Relaxed structures: LaPt4Al3

In LaPt4Al3, every Pt atom was replaced by Co or Pd. Each began in the structure of LaPt4Al3, and the atoms and the lattice relaxed within its symmetry.

LaPt4Al3 (R-3m), relaxed in SG4 (VASP):
{"group": "R-3m", "cell": {"a": 4.262, "c": 26.434}, "sites": [["Al", "3b", 0, 0, 0.5], ["Al", "6c", 0, 0, 0.2393], ["La", "3a", 0, 0, 0], ["Pt", "6c", 0, 0, 0.1363], ["Pt", "6c", 0, 0, 0.406]]}

LaPt4Al3 (R-3m), relaxed in LDA (VASP):
{"group": "R-3m", "cell": {"a": 4.239, "c": 26.37}, "sites": [["Al", "3b", 0, 0, 0.5], ["Al", "6c", 0, 0, 0.2392], ["La", "3a", 0, 0, 0], ["Pt", "6c", 0, 0, 0.1365], ["Pt", "6c", 0, 0, 0.4058]]}

LaPt4Al3 (R-3m), relaxed in HISS (our DFT code):
{"group": "R-3m", "cell": {"a": 4.264, "c": 26.774}, "sites": [["Al", "3b", 0, 0, 0.5], ["Al", "6c", 0, 0, 0.2386], ["La", "3a", 0, 0, 0], ["Pt", "6c", 0, 0, 0.1372], ["Pt", "6c", 0, 0, 0.408]]}

LaPt4Al3 (R-3m), relaxed in optB88-vdW (SIESTA):
{"group": "R-3m", "cell": {"a": 4.335, "c": 26.887}, "sites": [["Al", "3b", 0, 0, 0.5], ["Al", "6c", 0, 0, 0.2392], ["La", "3a", 0, 0, 0], ["Pt", "6c", 0, 0, 0.1365], ["Pt", "6c", 0, 0, 0.4052]]}

LaCo4Al3 (R-3m), relaxed in PBEsol (our DFT code):
{"group": "R-3m", "cell": {"a": 3.981, "c": 24.669}, "sites": [["Al", "3b", 0, 0, 0.5], ["Al", "6c", 0, 0, 0.2332], ["Co", "6c", 0, 0, 0.1319], ["Co", "6c", 0, 0, 0.405], ["La", "3a", 0, 0, 0]]}

LaCo4Al3 (R-3m), relaxed in LDA (VASP):
{"group": "R-3m", "cell": {"a": 3.941, "c": 24.421}, "sites": [["Al", "3b", 0, 0, 0.5], ["Al", "6c", 0, 0, 0.2332], ["Co", "6c", 0, 0, 0.132], ["Co", "6c", 0, 0, 0.4044], ["La", "3a", 0, 0, 0]]}

LaCo4Al3 (R-3m), relaxed in HSE06 (our DFT code):
{"group": "R-3m", "cell": {"a": 3.978, "c": 24.792}, "sites": [["Al", "3b", 0, 0, 0.5], ["Al", "6c", 0, 0, 0.2326], ["Co", "6c", 0, 0, 0.1333], ["Co", "6c", 0, 0, 0.4064], ["La", "3a", 0, 0, 0]]}

LaCo4Al3 (R-3m), relaxed in optB88-vdW (SIESTA):
{"group": "R-3m", "cell": {"a": 4.041, "c": 25.099}, "sites": [["Al", "3b", 0, 0, 0.5], ["Al", "6c", 0, 0, 0.2334], ["Co", "6c", 0, 0, 0.132], ["Co", "6c", 0, 0, 0.4055], ["La", "3a", 0, 0, 0]]}

LaPd4Al3 (R-3m), relaxed in SG4 (VASP):
{"group": "R-3m", "cell": {"a": 4.269, "c": 26.315}, "sites": [["Al", "3b", 0, 0, 0.5], ["Al", "6c", 0, 0, 0.2371], ["La", "3a", 0, 0, 0], ["Pd", "6c", 0, 0, 0.135], ["Pd", "6c", 0, 0, 0.4058]]}

LaPd4Al3 (R-3m), relaxed in LDA (VASP):
{"group": "R-3m", "cell": {"a": 4.233, "c": 26.185}, "sites": [["Al", "3b", 0, 0, 0.5], ["Al", "6c", 0, 0, 0.237], ["La", "3a", 0, 0, 0], ["Pd", "6c", 0, 0, 0.1352], ["Pd", "6c", 0, 0, 0.4057]]}

LaPd4Al3 (R-3m), relaxed in HISS (our DFT code):
{"group": "R-3m", "cell": {"a": 4.299, "c": 26.54}, "sites": [["Al", "3b", 0, 0, 0.5], ["Al", "6c", 0, 0, 0.2355], ["La", "3a", 0, 0, 0], ["Pd", "6c", 0, 0, 0.1358], ["Pd", "6c", 0, 0, 0.4071]]}

LaPd4Al3 (R-3m), relaxed in HSE06 (our DFT code):
{"group": "R-3m", "cell": {"a": 4.299, "c": 26.559}, "sites": [["Al", "3b", 0, 0, 0.5], ["Al", "6c", 0, 0, 0.2361], ["La", "3a", 0, 0, 0], ["Pd", "6c", 0, 0, 0.1359], ["Pd", "6c", 0, 0, 0.4068]]}

LaPd4Al3 (R-3m), relaxed in optB88-vdW (SIESTA):
{"group": "R-3m", "cell": {"a": 4.352, "c": 26.616}, "sites": [["Al", "3b", 0, 0, 0.5], ["Al", "6c", 0, 0, 0.2375], ["La", "3a", 0, 0, 0], ["Pd", "6c", 0, 0, 0.135], ["Pd", "6c", 0, 0, 0.405]]}

LaCo4Al3 (R-3m), held on the lattice of LaPt4Al3, relaxed in r2SCAN (our DFT code):
{"group": "R-3m", "cell": {"a": 4.27, "c": 26.912}, "sites": [["Al", "3b", 0, 0, 0.5], ["Al", "6c", 0, 0, 0.2288], ["Co", "6c", 0, 0, 0.1334], ["Co", "6c", 0, 0, 0.4136], ["La", "3a", 0, 0, 0]]}

LaCo4Al3 (R-3m), held on the lattice of LaPt4Al3, relaxed in PBEsol (our DFT code):
{"group": "R-3m", "cell": {"a": 4.262, "c": 26.52}, "sites": [["Al", "3b", 0, 0, 0.5], ["Al", "6c", 0, 0, 0.23], ["Co", "6c", 0, 0, 0.1317], ["Co", "6c", 0, 0, 0.4125], ["La", "3a", 0, 0, 0]]}

LaCo4Al3 (R-3m), held on the lattice of LaPt4Al3, relaxed in LDA (VASP):
{"group": "R-3m", "cell": {"a": 4.239, "c": 26.366}, "sites": [["Al", "3b", 0, 0, 0.5], ["Al", "6c", 0, 0, 0.2297], ["Co", "6c", 0, 0, 0.1317], ["Co", "6c", 0, 0, 0.4126], ["La", "3a", 0, 0, 0]]}

LaCo4Al3 (R-3m), held on the lattice of LaPt4Al3, relaxed in HSE06 (our DFT code):
{"group": "R-3m", "cell": {"a": 4.275, "c": 26.766}, "sites": [["Al", "3b", 0, 0, 0.5], ["Al", "6c", 0, 0, 0.229], ["Co", "6c", 0, 0, 0.1351], ["Co", "6c", 0, 0, 0.4132], ["La", "3a", 0, 0, 0]]}

LaCo4Al3 (R-3m), held on the lattice of LaPt4Al3, relaxed in optB88-vdW (SIESTA):
{"group": "R-3m", "cell": {"a": 4.334, "c": 26.888}, "sites": [["Al", "3b", 0, 0, 0.5], ["Al", "6c", 0, 0, 0.2308], ["Co", "6c", 0, 0, 0.1314], ["Co", "6c", 0, 0, 0.4124], ["La", "3a", 0, 0, 0]]}
